Relaxed structures from a DFT study of Ir on Ru's site at the top of the slip by 1/3[1-100] on (0001) in Ru (P63/mmc)

They can include metastable forms and reference structures, such as a clean host or a free molecule. Learned potentials proposed many of the starting structures, and made any amorphous part.

A guest at one site (IrRu119), relaxed in r2SCAN with the slip held:
120
Lattice="8.1128 -4.6839 0 0 9.3679 0 0 0.8743 21.4274" pbc="T T T"
Ru 5.409 -1.562 0.993
Ru 1.352 0.781 0.994
Ru 4.057 0.781 0.994
Ru 6.761 0.781 0.993
Ru 0 3.123 0.995
Ru 2.704 3.123 0.993
Ru 5.409 3.123 0.995
Ru 1.352 5.465 0.993
Ru 4.056 5.465 0.993
Ru 6.761 5.465 0.993
Ru 0 7.806 0.993
Ru 2.704 7.806 0.994
Ru 4.058 -0.781 3.136
Ru 6.762 -0.781 3.139
Ru 0 1.56 3.138
Ru 2.704 1.561 3.137
Ru 5.409 1.56 3.138
Ru 1.353 3.904 3.138
Ru 4.055 3.904 3.138
Ru 6.76 3.903 3.139
Ru 0 6.245 3.139
Ru 2.704 6.246 3.138
Ru 5.409 6.245 3.139
Ru 1.351 8.587 3.136
Ru 1.346 0.778 5.249
Ru 4.062 0.778 5.249
Ru 5.409 -1.562 5.255
Ru 6.761 0.781 5.257
Ru 0 3.123 5.257
Ru 2.704 3.127 5.251
Ru 5.409 3.123 5.257
Ru 1.352 5.465 5.256
Ru 4.057 5.465 5.256
Ru 6.761 5.465 5.257
Ru -0.001 7.806 5.255
Ru 2.704 7.805 5.253
Ru 8.107 -3.124 7.365
Ru 4.063 -0.791 7.36
Ru 6.761 -0.781 7.362
Ir 2.704 1.558 7.375
Ru 5.415 1.56 7.365
Ru 1.349 3.916 7.364
Ru 4.059 3.916 7.364
Ru 6.761 3.903 7.362
Ru 0 6.246 7.358
Ru 2.704 6.248 7.358
Ru 5.408 6.246 7.358
Ru 1.346 8.577 7.36
Ru 6.759 -3.029 9.666
Ru 2.704 -0.689 9.668
Ru 5.41 -0.687 9.667
Ru 1.351 1.656 9.675
Ru 4.058 1.656 9.675
Ru 6.763 1.655 9.666
Ru 0 3.996 9.667
Ru 2.704 3.999 9.67
Ru 5.409 3.996 9.667
Ru 8.112 3.997 9.667
Ru 1.35 6.339 9.665
Ru 4.059 6.339 9.665
Ru 5.408 -2.249 11.771
Ru 8.111 -2.248 11.771
Ru 1.351 0.093 11.771
Ru 4.058 0.093 11.771
Ru 6.761 0.094 11.771
Ru 2.704 2.436 11.773
Ru 5.411 2.436 11.771
Ru 1.352 4.777 11.771
Ru 4.057 4.777 11.771
Ru 6.76 4.778 11.771
Ru 0 7.119 11.771
Ru 2.704 7.12 11.767
Ru 6.761 -3.029 13.889
Ru 2.704 -0.687 13.889
Ru 5.409 -0.687 13.888
Ru 1.352 1.655 13.889
Ru 4.057 1.655 13.889
Ru 6.761 1.655 13.889
Ru 0 3.997 13.89
Ru 2.704 3.997 13.889
Ru 5.408 3.997 13.89
Ru 1.353 6.339 13.888
Ru 4.056 6.339 13.888
Ru 0 8.681 13.888
Ru 5.408 -2.248 16.034
Ru 1.352 0.094 16.034
Ru 4.056 0.094 16.034
Ru 6.761 0.094 16.034
Ru 0 2.435 16.034
Ru 2.704 2.436 16.036
Ru 5.409 2.435 16.034
Ru 1.352 4.778 16.034
Ru 4.056 4.778 16.034
Ru 6.761 4.778 16.034
Ru 0 7.12 16.034
Ru 2.704 7.12 16.034
Ru 6.761 -3.029 18.166
Ru 2.704 -0.687 18.166
Ru 5.409 -0.687 18.166
Ru 1.352 1.655 18.165
Ru 4.057 1.655 18.165
Ru 6.761 1.655 18.166
Ru 0 3.997 18.166
Ru 2.704 3.997 18.164
Ru 5.409 3.997 18.166
Ru 1.352 6.339 18.166
Ru 4.057 6.339 18.166
Ru 0 8.681 18.166
Ru 5.409 -2.248 20.288
Ru 1.352 0.094 20.288
Ru 4.057 0.094 20.288
Ru 6.761 0.094 20.289
Ru 0 2.436 20.288
Ru 2.704 2.436 20.29
Ru 5.408 2.436 20.288
Ru 1.353 4.777 20.288
Ru 4.056 4.777 20.288
Ru 6.761 4.778 20.289
Ru 0 7.12 20.288
Ru 2.704 7.12 20.288

A guest at one site (IrRu119), relaxed in r2SCAN with the slip held:
120
Lattice="8.1128 -4.6839 0 0 9.3679 0 0 0.8743 21.4274" pbc="T T T"
Ru 5.408 -1.561 0.994
Ru 8.112 -1.561 0.994
Ru 1.352 0.781 0.992
Ru 4.058 0.782 0.993
Ru 6.76 0.781 0.993
Ru 2.706 3.123 0.994
Ru 5.409 3.123 0.994
Ru 1.352 5.464 0.993
Ru 4.057 5.465 0.993
Ru 6.76 5.466 0.993
Ru 0 7.805 0.994
Ru 2.704 7.805 0.994
Ru 8.108 -3.119 3.13
Ru 4.059 -0.782 3.137
Ru 6.761 -0.78 3.138
Ru 2.709 1.565 3.13
Ru 5.408 1.561 3.139
Ru 8.112 1.561 3.137
Ru 1.352 3.906 3.137
Ru 4.056 3.904 3.138
Ru 6.759 3.902 3.137
Ru 2.705 6.245 3.137
Ru 5.409 6.245 3.139
Ru 1.352 8.581 3.127
Ru 5.409 -1.562 5.258
Ru 8.11 -1.558 5.259
Ir 1.352 0.782 5.26
Ru 4.06 0.781 5.259
Ru 6.761 0.781 5.257
Ru 2.707 3.126 5.259
Ru 5.408 3.122 5.258
Ru 8.111 3.118 5.257
Ru 1.352 5.465 5.256
Ru 4.057 5.465 5.257
Ru 6.757 5.465 5.259
Ru 2.706 7.802 5.257
Ru 8.099 -3.116 7.378
Ru 4.061 -0.786 7.363
Ru 6.76 -0.778 7.362
Ru 2.718 1.568 7.378
Ru 5.406 1.56 7.363
Ru 1.352 3.911 7.362
Ru 4.057 3.906 7.362
Ru 6.756 3.898 7.363
Ru 0.002 6.244 7.361
Ru 2.702 6.244 7.361
Ru 5.411 6.244 7.363
Ru 1.352 8.578 7.375
Ru 6.76 -3.03 9.667
Ru 2.705 -0.687 9.666
Ru 5.409 -0.686 9.666
Ru 1.352 1.653 9.669
Ru 4.057 1.654 9.667
Ru 6.761 1.656 9.665
Ru 0 3.996 9.666
Ru 2.705 3.996 9.666
Ru 5.409 3.998 9.666
Ru 8.112 3.997 9.666
Ru 1.352 6.341 9.665
Ru 4.056 6.34 9.665
Ru 5.408 -2.248 11.772
Ru 1.352 0.093 11.771
Ru 4.057 0.094 11.772
Ru 6.761 0.094 11.77
Ru 0 2.436 11.771
Ru 2.705 2.436 11.771
Ru 5.409 2.436 11.772
Ru 1.352 4.777 11.768
Ru 4.056 4.778 11.77
Ru 6.76 4.778 11.772
Ru 0 7.12 11.77
Ru 2.704 7.12 11.77
Ru 6.76 -3.029 13.888
Ru 2.704 -0.687 13.889
Ru 5.409 -0.687 13.889
Ru 1.352 1.655 13.89
Ru 4.057 1.655 13.888
Ru 6.761 1.655 13.888
Ru 0.001 3.997 13.888
Ru 2.704 3.997 13.888
Ru 5.408 3.997 13.889
Ru 1.352 6.339 13.888
Ru 4.056 6.339 13.888
Ru 0 8.681 13.889
Ru 5.409 -2.248 16.034
Ru 1.352 0.093 16.033
Ru 4.057 0.093 16.033
Ru 6.761 0.094 16.033
Ru -0.001 2.436 16.034
Ru 2.705 2.436 16.034
Ru 5.409 2.436 16.034
Ru 1.352 4.778 16.034
Ru 4.056 4.778 16.033
Ru 6.76 4.777 16.033
Ru 0 7.12 16.033
Ru 2.704 7.12 16.033
Ru 6.761 -3.029 18.164
Ru 2.704 -0.687 18.165
Ru 5.408 -0.687 18.166
Ru 1.352 1.655 18.164
Ru 4.056 1.655 18.164
Ru 6.761 1.655 18.165
Ru 0 3.997 18.165
Ru 2.705 3.997 18.165
Ru 5.409 3.997 18.166
Ru 1.352 6.339 18.166
Ru 4.057 6.339 18.165
Ru 0 8.681 18.165
Ru 5.409 -2.248 20.288
Ru 1.352 0.094 20.288
Ru 4.057 0.094 20.288
Ru 6.761 0.093 20.288
Ru 0 2.435 20.288
Ru 2.704 2.435 20.288
Ru 5.408 2.436 20.288
Ru 1.352 4.778 20.288
Ru 4.056 4.777 20.288
Ru 6.761 4.778 20.288
Ru 0 7.12 20.288
Ru 2.704 7.12 20.288

A guest at one site (IrRu119), relaxed in r2SCAN with the slip held:
120
Lattice="8.1128 -4.6839 0 0 9.3679 0 0 0.8743 21.4274" pbc="T T T"
Ru 5.409 -1.562 0.993
Ru 8.11 -1.56 0.992
Ru 1.348 0.778 0.985
Ru 4.061 0.778 0.985
Ru 6.762 0.781 0.993
Ru 2.704 3.128 0.986
Ru 5.411 3.124 0.992
Ru 1.351 5.465 0.993
Ru 4.057 5.465 0.993
Ru 6.76 5.465 0.993
Ru 0 7.805 0.993
Ru 2.704 7.804 0.992
Ru 8.106 -3.123 3.14
Ru 4.06 -0.786 3.139
Ru 6.761 -0.781 3.14
Ir 2.704 1.561 3.135
Ru 5.415 1.561 3.14
Ru 1.349 3.909 3.14
Ru 4.059 3.909 3.14
Ru 6.761 3.903 3.14
Ru 0 6.245 3.139
Ru 2.704 6.245 3.139
Ru 5.409 6.245 3.139
Ru 1.349 8.582 3.139
Ru 5.409 -1.562 5.259
Ru 8.111 -1.56 5.26
Ru 1.348 0.778 5.267
Ru 4.06 0.778 5.267
Ru 6.762 0.781 5.259
Ru 2.704 3.128 5.267
Ru 5.411 3.124 5.26
Ru 1.351 5.465 5.259
Ru 4.057 5.465 5.259
Ru 6.759 5.465 5.259
Ru -0.001 7.806 5.259
Ru 2.704 7.804 5.26
Ru 4.058 -0.781 7.363
Ru 6.761 -0.781 7.363
Ru 0 1.561 7.363
Ru 2.704 1.561 7.368
Ru 5.408 1.561 7.363
Ru 1.352 3.905 7.362
Ru 4.056 3.905 7.362
Ru 6.76 3.903 7.363
Ru 0 6.245 7.363
Ru 2.704 6.245 7.362
Ru 5.409 6.245 7.363
Ru 1.351 8.587 7.363
Ru 6.76 -3.029 9.667
Ru 2.704 -0.687 9.665
Ru 5.409 -0.687 9.666
Ru 1.352 1.655 9.667
Ru 4.057 1.655 9.667
Ru 6.761 1.655 9.667
Ru -0.001 3.996 9.667
Ru 2.704 3.997 9.667
Ru 5.409 3.996 9.667
Ru 1.352 6.339 9.666
Ru 4.056 6.339 9.666
Ru 0 8.681 9.666
Ru 5.408 -2.248 11.77
Ru 1.352 0.094 11.77
Ru 4.056 0.094 11.77
Ru 6.761 0.094 11.77
Ru 0 2.435 11.771
Ru 2.704 2.436 11.771
Ru 5.409 2.435 11.771
Ru 1.352 4.778 11.77
Ru 4.056 4.778 11.77
Ru 6.761 4.778 11.77
Ru 0 7.12 11.77
Ru 2.704 7.12 11.77
Ru 6.761 -3.029 13.888
Ru 2.704 -0.687 13.888
Ru 5.409 -0.687 13.888
Ru 1.352 1.655 13.888
Ru 4.057 1.655 13.888
Ru 6.761 1.655 13.888
Ru 0 3.997 13.888
Ru 2.704 3.997 13.888
Ru 5.409 3.997 13.888
Ru 1.352 6.339 13.888
Ru 4.056 6.339 13.888
Ru 0 8.681 13.888
Ru 5.409 -2.248 16.033
Ru 1.352 0.094 16.033
Ru 4.057 0.094 16.033
Ru 6.761 0.094 16.033
Ru 0 2.436 16.033
Ru 2.704 2.436 16.032
Ru 5.409 2.436 16.033
Ru 1.352 4.778 16.033
Ru 4.056 4.778 16.033
Ru 6.76 4.778 16.033
Ru 0 7.12 16.033
Ru 2.704 7.12 16.033
Ru 6.761 -3.029 18.165
Ru 2.704 -0.687 18.165
Ru 5.409 -0.687 18.165
Ru 1.352 1.655 18.164
Ru 4.057 1.655 18.164
Ru 6.761 1.655 18.165
Ru 0 3.997 18.165
Ru 2.704 3.997 18.164
Ru 5.409 3.997 18.165
Ru 1.352 6.339 18.165
Ru 4.056 6.339 18.165
Ru 0 8.681 18.165
Ru 5.409 -2.248 20.288
Ru 1.351 0.093 20.288
Ru 4.057 0.093 20.288
Ru 6.761 0.093 20.288
Ru -0.001 2.435 20.288
Ru 2.704 2.436 20.284
Ru 5.409 2.435 20.288
Ru 1.352 4.779 20.288
Ru 4.056 4.779 20.288
Ru 6.76 4.777 20.288
Ru 0 7.12 20.288
Ru 2.704 7.12 20.288

A guest at one site (IrRu119), relaxed in r2SCAN with the slip held:
120
Lattice="8.1128 -4.6839 0 0 9.3679 0 0 0.8743 21.4274" pbc="T T T"
Ru 5.408 -1.561 0.994
Ru 8.109 -1.556 0.994
Ir 1.352 0.781 0.996
Ru 4.063 0.781 0.994
Ru 6.761 0.781 0.994
Ru 2.708 3.128 0.994
Ru 5.409 3.123 0.994
Ru 8.11 3.117 0.994
Ru 1.352 5.464 0.994
Ru 4.056 5.465 0.994
Ru 6.754 5.465 0.994
Ru 2.707 7.801 0.994
Ru 8.108 -3.12 3.149
Ru 4.059 -0.782 3.142
Ru 6.76 -0.78 3.141
Ru 2.709 1.564 3.149
Ru 5.41 1.561 3.141
Ru 1.352 3.906 3.142
Ru 4.057 3.904 3.141
Ru 6.759 3.902 3.142
Ru -0.001 6.244 3.141
Ru 2.705 6.244 3.141
Ru 5.408 6.245 3.141
Ru 1.352 8.582 3.149
Ru 5.408 -1.561 5.258
Ru 8.112 -1.561 5.259
Ru 1.352 0.781 5.262
Ru 4.057 0.781 5.259
Ru 6.761 0.781 5.259
Ru 2.705 3.123 5.259
Ru 5.409 3.123 5.258
Ru 1.352 5.464 5.259
Ru 4.057 5.465 5.259
Ru 6.76 5.465 5.259
Ru 0 7.805 5.259
Ru 2.704 7.805 5.259
Ru 4.056 -0.78 7.363
Ru 6.76 -0.781 7.362
Ru 0 1.562 7.363
Ru 2.704 1.562 7.363
Ru 5.409 1.561 7.362
Ru 1.352 3.903 7.362
Ru 4.057 3.903 7.362
Ru 6.761 3.904 7.363
Ru 0 6.245 7.362
Ru 2.704 6.245 7.362
Ru 5.408 6.245 7.362
Ru 1.352 8.588 7.364
Ru 6.76 -3.029 9.666
Ru 2.704 -0.687 9.666
Ru 5.408 -0.687 9.666
Ru 1.352 1.655 9.667
Ru 4.057 1.655 9.666
Ru 6.761 1.655 9.666
Ru 0 3.997 9.666
Ru 2.704 3.997 9.666
Ru 5.409 3.997 9.666
Ru 1.352 6.339 9.665
Ru 4.056 6.339 9.666
Ru 0 8.681 9.666
Ru 5.408 -2.248 11.769
Ru 1.352 0.094 11.769
Ru 4.057 0.094 11.769
Ru 6.761 0.094 11.769
Ru 0 2.436 11.769
Ru 2.705 2.436 11.769
Ru 5.409 2.436 11.769
Ru 1.352 4.778 11.769
Ru 4.056 4.778 11.769
Ru 6.761 4.778 11.769
Ru 0 7.119 11.769
Ru 2.704 7.119 11.769
Ru 6.761 -3.029 13.887
Ru 2.704 -0.687 13.887
Ru 5.408 -0.687 13.887
Ru 1.352 1.655 13.887
Ru 4.056 1.655 13.887
Ru 6.761 1.655 13.887
Ru 0 3.997 13.887
Ru 2.704 3.997 13.887
Ru 5.409 3.997 13.887
Ru 1.352 6.339 13.887
Ru 4.056 6.339 13.887
Ru 0 8.681 13.887
Ru 5.408 -2.248 16.033
Ru 1.352 0.094 16.032
Ru 4.057 0.094 16.033
Ru 6.761 0.094 16.033
Ru 0 2.436 16.032
Ru 2.704 2.436 16.032
Ru 5.409 2.436 16.033
Ru 1.352 4.778 16.033
Ru 4.056 4.778 16.033
Ru 6.761 4.778 16.033
Ru 0 7.119 16.033
Ru 2.704 7.119 16.033
Ru 6.76 -3.028 18.164
Ru 2.704 -0.688 18.165
Ru 5.408 -0.687 18.165
Ru 8.112 -0.686 18.164
Ru 1.352 1.655 18.161
Ru 4.057 1.656 18.164
Ru 6.761 1.655 18.165
Ru 2.705 3.997 18.164
Ru 5.409 3.997 18.165
Ru 1.352 6.339 18.165
Ru 4.056 6.339 18.165
Ru 0 8.68 18.165
Ru 5.408 -2.249 20.288
Ru 8.108 -2.246 20.28
Ru 1.352 0.089 20.28
Ru 4.058 0.092 20.286
Ru 6.76 0.095 20.288
Ru 2.709 2.438 20.28
Ru 5.41 2.435 20.288
Ru 1.352 4.78 20.286
Ru 4.057 4.779 20.288
Ru 6.759 4.776 20.286
Ru -0.001 7.119 20.288
Ru 2.705 7.119 20.288

A guest at one site (IrRu119), relaxed in r2SCAN with the slip held:
120
Lattice="8.1128 -4.6839 0 0 9.3679 0 0 0.8743 21.4274" pbc="T T T"
Ru 5.408 -1.561 0.994
Ru 8.112 -1.561 0.995
Ru 1.352 0.781 0.998
Ru 4.057 0.781 0.995
Ru 6.761 0.781 0.995
Ru 2.705 3.123 0.995
Ru 5.409 3.123 0.994
Ru 1.352 5.464 0.994
Ru 4.056 5.465 0.995
Ru 6.76 5.465 0.995
Ru 0 7.806 0.995
Ru 2.704 7.806 0.995
Ru 4.057 -0.781 3.14
Ru 6.761 -0.781 3.14
Ru 0 1.561 3.141
Ru 2.704 1.561 3.141
Ru 5.408 1.561 3.14
Ru 1.352 3.904 3.14
Ru 4.056 3.903 3.14
Ru 6.761 3.903 3.14
Ru 0 6.245 3.14
Ru 2.704 6.245 3.14
Ru 5.409 6.245 3.14
Ru 1.352 8.587 3.141
Ru 5.408 -1.561 5.258
Ru 1.352 0.781 5.259
Ru 4.057 0.781 5.259
Ru 6.761 0.781 5.258
Ru 0 3.123 5.258
Ru 2.704 3.123 5.258
Ru 5.409 3.123 5.258
Ru 1.352 5.465 5.258
Ru 4.056 5.465 5.258
Ru 6.761 5.465 5.259
Ru 0 7.807 5.259
Ru 2.704 7.807 5.259
Ru 8.112 -3.122 7.362
Ru 4.057 -0.781 7.362
Ru 6.761 -0.781 7.362
Ru 2.705 1.562 7.362
Ru 5.408 1.561 7.362
Ru 1.352 3.903 7.362
Ru 4.056 3.903 7.362
Ru 6.76 3.903 7.362
Ru 0 6.245 7.362
Ru 2.704 6.245 7.362
Ru 5.409 6.245 7.362
Ru 1.352 8.588 7.362
Ru 6.761 -3.029 9.665
Ru 2.704 -0.687 9.665
Ru 5.408 -0.687 9.666
Ru 1.352 1.654 9.664
Ru 4.056 1.655 9.665
Ru 6.761 1.655 9.665
Ru 0 3.997 9.665
Ru 2.704 3.997 9.665
Ru 5.409 3.997 9.666
Ru 1.352 6.339 9.665
Ru 4.056 6.339 9.665
Ru 0 8.681 9.665
Ru 5.408 -2.248 11.769
Ru 1.352 0.093 11.768
Ru 4.057 0.094 11.769
Ru 6.761 0.094 11.769
Ru 0 2.436 11.768
Ru 2.705 2.436 11.768
Ru 5.409 2.436 11.769
Ru 1.352 4.778 11.769
Ru 4.056 4.778 11.769
Ru 6.76 4.778 11.769
Ru 0 7.12 11.769
Ru 2.704 7.12 11.769
Ru 6.76 -3.028 13.887
Ru 2.704 -0.688 13.887
Ru 5.408 -0.687 13.887
Ru 8.112 -0.687 13.887
Ru 1.352 1.655 13.883
Ru 4.057 1.656 13.887
Ru 6.761 1.655 13.887
Ru 2.705 3.997 13.887
Ru 5.409 3.997 13.887
Ru 1.352 6.338 13.887
Ru 4.056 6.339 13.887
Ru 0 8.68 13.887
Ru 5.408 -2.249 16.032
Ru 8.108 -2.246 16.023
Ru 1.352 0.088 16.024
Ru 4.059 0.092 16.031
Ru 6.761 0.095 16.032
Ru 2.709 2.438 16.023
Ru 5.41 2.435 16.032
Ru 1.352 4.78 16.031
Ru 4.057 4.779 16.032
Ru 6.758 4.776 16.031
Ru -0.001 7.119 16.032
Ru 2.705 7.119 16.032
Ru 6.755 -3.028 18.166
Ru 2.707 -0.692 18.166
Ru 5.409 -0.687 18.166
Ru 8.109 -0.682 18.166
Ir 1.352 1.655 18.164
Ru 4.062 1.656 18.166
Ru 6.761 1.655 18.166
Ru 2.708 4.002 18.166
Ru 5.409 3.997 18.166
Ru 8.11 3.992 18.166
Ru 1.352 6.339 18.166
Ru 4.057 6.339 18.166
Ru 5.407 -2.249 20.29
Ru 8.108 -2.245 20.299
Ru 1.352 0.088 20.299
Ru 4.059 0.092 20.291
Ru 6.761 0.095 20.29
Ru 2.709 2.439 20.299
Ru 5.41 2.435 20.29
Ru 1.352 4.78 20.291
Ru 4.057 4.779 20.29
Ru 6.758 4.776 20.291
Ru -0.001 7.119 20.29
Ru 2.705 7.119 20.29
